Relaxed point defects in Cu6SnWS8 (P-4m2)

Each is one defect in a periodic cell, named by the atoms that it adds and removes. Nearby atoms may have rearranged, and its site needn't be the most stable one. Unless it was free, the lattice is the bulk crystal's, which may come from another functional.

W in place of one S atom (Cu24S31Sn4W5, charge +6), relaxed in r2SCAN:
64
Lattice="-7.5655 -7.5655 0 7.5655 -7.5655 0 0 -7.5655 10.4733" pbc="T T T"
Cu 1.87 -13.272 0.027
Cu -1.893 -13.215 -0.001
Cu 1.924 -9.42 0.005
Cu -1.898 -1.92 0.026
Cu 1.828 -1.849 0.025
Cu -1.933 -9.346 0.123
Cu -1.917 -5.779 0.128
S 3.791 -9.376 1.292
S -3.866 -9.239 1.336
S 0.046 -5.741 1.342
S 3.803 -5.746 1.283
S -0.001 -13.342 1.37
S 0.032 -9.419 1.353
S -3.841 -5.883 1.351
S -0.011 -1.816 1.401
Cu 0.014 -11.378 2.596
Sn -3.819 -11.301 2.65
W 0.071 -7.575 2.594
Cu 3.82 -7.554 2.636
Cu 0.009 -3.82 2.598
W 0.084 -15.135 2.685
Sn 3.746 -11.382 2.661
Cu -4.711 -7.56 2.693
S -1.771 -15.118 3.887
S 1.887 -7.551 3.905
S 1.756 -11.534 4.05
S 5.787 -11.355 3.98
S -1.777 -11.312 3.971
S -5.813 -11.157 4.039
S -1.759 -7.561 4
Cu 1.59 -13.817 4.647
Cu 1.593 -16.46 4.653
W -3.76 -7.566 5.065
Cu -1.887 -13.225 5.177
Cu 1.807 -9.512 5.178
Cu 5.684 -9.432 5.188
Cu 1.814 -5.585 5.191
Cu -1.788 -9.472 5.297
Cu -1.817 -5.638 5.282
S -3.795 -13.352 6.376
S 0.032 -13.335 6.448
S 3.775 -13.336 6.413
S -3.778 -9.359 6.409
S 3.766 -9.33 6.374
S 0.037 -16.948 6.468
S 0.011 -5.707 6.638
S 0.026 -9.451 6.66
Cu 0.001 -18.816 7.82
Cu -3.745 -15.121 7.78
W 0.058 -15.136 7.796
Cu 3.871 -15.127 7.832
Cu -0.001 -11.512 7.828
W 0.024 -7.572 7.892
Sn -3.772 -11.674 8.094
Sn 3.79 -11.011 8.089
S -5.672 -15.127 9.104
S -1.789 -15.13 9.063
S 1.908 -15.13 9.091
S 5.735 -15.14 9.183
S 1.73 -18.914 9.28
S -1.714 -18.832 9.309
S -1.711 -11.425 9.319
S 1.728 -11.342 9.279
Cu 1.935 -13.27 10.47

W in place of one S atom (Cu24S31Sn4W5, charge +5, atomic moments summing to 0.9 μB), loosely relaxed in r2SCAN:
64
Lattice="-7.5655 -7.5655 0 7.5655 -7.5655 0 0 -7.5655 10.4733" pbc="T T T"
Cu 5.668 -9.487 0.037
Cu 1.931 -9.421 0.015
Cu 1.927 -5.7 0.003
Cu 1.838 -1.858 0.012
Cu -1.872 -13.214 0.054
Cu -1.92 -9.361 0.095
Cu -1.908 -5.767 0.108
S 0.03 -9.421 1.347
S 3.794 -9.37 1.303
S -3.856 -9.24 1.312
S -3.847 -5.874 1.313
S 0.039 -5.738 1.34
S 3.796 -5.74 1.29
S 0.023 -13.34 1.384
S 0.001 -1.82 1.391
Cu 0.017 -11.372 2.603
Sn 3.745 -11.393 2.647
Sn -3.825 -11.287 2.641
W 0.039 -7.576 2.594
Cu 0.01 -3.818 2.602
W 0.111 -15.145 2.686
Cu -4.657 -7.549 2.712
Cu 3.795 -7.542 2.66
S -1.759 -15.123 3.868
S 1.855 -7.555 3.924
S 5.781 -11.36 3.979
S -1.785 -11.315 3.969
S -5.811 -11.148 4.045
S -1.806 -7.556 3.955
S 1.761 -11.544 4.054
Cu 1.578 -16.444 4.64
Cu 1.578 -13.823 4.638
W -3.771 -7.563 5.115
Cu -1.899 -13.235 5.168
Cu 1.804 -9.527 5.174
Cu 5.677 -9.432 5.181
Cu 1.814 -5.58 5.188
Cu -1.789 -9.459 5.279
Cu -1.811 -5.649 5.282
S -3.801 -13.359 6.378
S 3.76 -9.334 6.373
S 0.028 -16.939 6.474
S 0.021 -13.346 6.45
S 3.807 -13.334 6.468
S -3.744 -9.356 6.464
S 0.014 -5.706 6.635
S 0.019 -9.453 6.65
Cu -0.007 -18.814 7.816
Cu -3.744 -15.128 7.775
W 0.057 -15.136 7.803
Cu -0.008 -11.514 7.818
Cu 3.903 -15.122 7.897
W 0.023 -7.575 7.886
Sn -3.776 -11.646 8.064
Sn 3.787 -11.046 8.061
S -5.67 -15.132 9.097
S -1.797 -15.13 9.061
S 1.904 -15.129 9.102
S 5.768 -15.132 9.225
S -1.724 -18.856 9.3
S 1.731 -18.899 9.262
S -1.721 -11.414 9.3
S 1.727 -11.35 9.263
Cu 1.855 -20.83 10.472
